Relaxed crystal structures

SrMg2Ga2N4 (Cm), relaxed in r2SCAN+rVV10:
{"group": "Cm", "cell": {"a": 11.711, "b": 3.331, "c": 8.29, "beta": 134.86}, "sites": [["Sr", "2a", 0, 0, 0], ["Mg", "2a", 0.1813, 0, 0.5485], ["Mg", "2a", 0.6417, 0, 0.8171], ["Ga", "2a", 0.3718, 0, 0.1776], ["Ga", "2a", 0.8175, 0, 0.4563], ["N", "2a", 0.2601, 0, 0.8576], ["N", "2a", 0.4043, 0, 0.6375], ["N", "2a", 0.5967, 0, 0.3469], ["N", "2a", 0.7833, 0, 0.1914]]}

MgGaH5 (Pnma), relaxed in r2SCAN+rVV10:
{"group": "Pnma", "cell": {"a": 6.938, "b": 6.502, "c": 7.177}, "sites": [["Mg", "4c", 0.1211, 0.25, 0.244], ["Ga", "4c", 0.3754, 0.25, 0.8529], ["H", "4c", 0.0626, 0.25, 0.5199], ["H", "4c", 0.1839, 0.25, 0.9723], ["H", "4c", 0.3694, 0.25, 0.324], ["H", "8d", 0.1209, 0.5558, 0.2213]]}

MgGa2O4 (Imma), relaxed in r2SCAN+rVV10:
{"group": "Imma", "cell": {"a": 5.8, "b": 5.885, "c": 8.223}, "sites": [["Mg", "4c", 0.25, 0.25, 0.25], ["Ga", "4a", 0, 0, 0], ["Ga", "4e", 0, 0.25, 0.6346], ["O", "8h", 0, 0.0091, 0.2377], ["O", "8i", 0.236, 0.25, 0.0004]]}

MgGaO(BO3) (Pnma), relaxed in r2SCAN+rVV10:
{"group": "Pnma", "cell": {"a": 9.197, "b": 3.049, "c": 9.29}, "sites": [["Mg", "4c", 0.104, 0.25, 0.1854], ["Ga", "4c", 0.1155, 0.25, 0.5679], ["B", "4c", 0.1655, 0.25, 0.8707], ["O", "4c", 0.0085, 0.25, 0.3846], ["O", "4c", 0.0209, 0.25, 0.8712], ["O", "4c", 0.2441, 0.25, 0.0004], ["O", "4c", 0.242, 0.25, 0.7405]]}

CsMgGaF6 (Imma), relaxed in r2SCAN+rVV10:
{"group": "Imma", "cell": {"a": 7.188, "b": 7.233, "c": 10.171}, "sites": [["Cs", "4e", 0, 0.25, 0.6186], ["Mg", "4c", 0.25, 0.25, 0.25], ["Ga", "4a", 0, 0, 0], ["F", "4e", 0, 0.25, 0.3208], ["F", "4e", 0, 0.25, 0.9354], ["F", "16j", 0.1862, 0.0521, 0.1223]]}

MgGa2Te2S2 (P-3m1), relaxed in r2SCAN+rVV10:
{"group": "P-3m1", "cell": {"a": 4.015, "c": 12.995}, "sites": [["Mg", "1a", 0, 0, 0], ["S", "2d", "1/3", "2/3", 0.0966], ["Ga", "2d", "1/3", "2/3", 0.2653], ["Te", "2d", "1/3", "2/3", 0.6378]]}
